Relaxed point defects in TeSr2CuAs (P63/mmc)

Each is one defect in a periodic cell, named by the atoms that it adds and removes. Nearby atoms may have rearranged, and its site needn't be the most stable one. Unless it was free, the lattice is the bulk crystal's, which may come from another functional.

One Cu vacancy (As14Cu13Sr28Te14), relaxed in r2SCAN:
69
Lattice="-8.7954 -7.617 0 10.9942 -3.8085 0 0 0 16.5999" pbc="T T T"
Te -4.424 -7.619 0.004
Te 0.015 -7.639 0.004
Te 4.376 -7.626 0.009
Te -2.187 -3.785 0.004
Te 2.202 -3.786 0.009
Te 6.615 -3.823 0.009
Te 0 0 0.007
Sr -2.224 -8.882 2.037
Sr -4.381 -5.059 2.037
Sr 0.008 -5.102 2.037
Sr 4.398 -5.078 2.04
Sr 2.202 -8.949 2.12
Sr 8.848 -5.044 2.12
Sr 2.143 -1.241 2.12
As -0.128 -10.08 4.15
Cu -4.372 -7.593 4.15
Cu -0.033 -7.607 4.15
Cu 4.446 -7.601 4.15
As 2.222 -6.378 4.15
As -6.467 -6.275 4.15
As -2.199 -6.348 4.15
As 6.612 -6.313 4.15
Cu 2.189 -3.859 4.15
Cu -2.191 -3.842 4.15
Cu 6.558 -3.775 4.15
As -0.002 -2.688 4.15
As 4.36 -2.543 4.15
Sr 2.202 -8.949 6.18
Sr 8.848 -5.044 6.18
Sr 2.143 -1.241 6.18
Sr -2.224 -8.882 6.263
Sr -4.381 -5.059 6.263
Sr 0.008 -5.102 6.263
Sr 4.398 -5.078 6.26
Te -4.424 -7.619 8.296
Te 0.015 -7.639 8.296
Te 4.376 -7.626 8.291
Te -2.187 -3.785 8.296
Te 2.202 -3.786 8.291
Te 6.615 -3.823 8.291
Te 0 0 8.293
Sr -0.001 -10.161 10.349
Sr 6.591 -6.354 10.34
Sr -6.601 -6.344 10.349
Sr -2.199 -6.348 10.331
Sr 2.196 -6.34 10.34
Sr 0.005 -2.537 10.349
Sr 4.406 -2.54 10.34
As -2.198 -8.885 12.45
As 2.197 -8.885 12.45
Cu -4.395 -7.617 12.45
Cu -0.002 -7.615 12.45
Cu 4.395 -7.615 12.45
As -4.397 -5.079 12.45
As -0.002 -5.078 12.45
As 4.398 -5.078 12.45
As 8.795 -5.081 12.45
Cu -2.2 -3.811 12.45
Cu 2.202 -3.807 12.45
Cu 6.596 -3.812 12.45
As 2.202 -1.269 12.45
Cu 0 0 12.45
Sr -0.001 -10.161 14.551
Sr 6.591 -6.354 14.56
Sr -6.601 -6.344 14.551
Sr -2.199 -6.348 14.569
Sr 2.196 -6.34 14.56
Sr 0.005 -2.537 14.551
Sr 4.406 -2.54 14.56
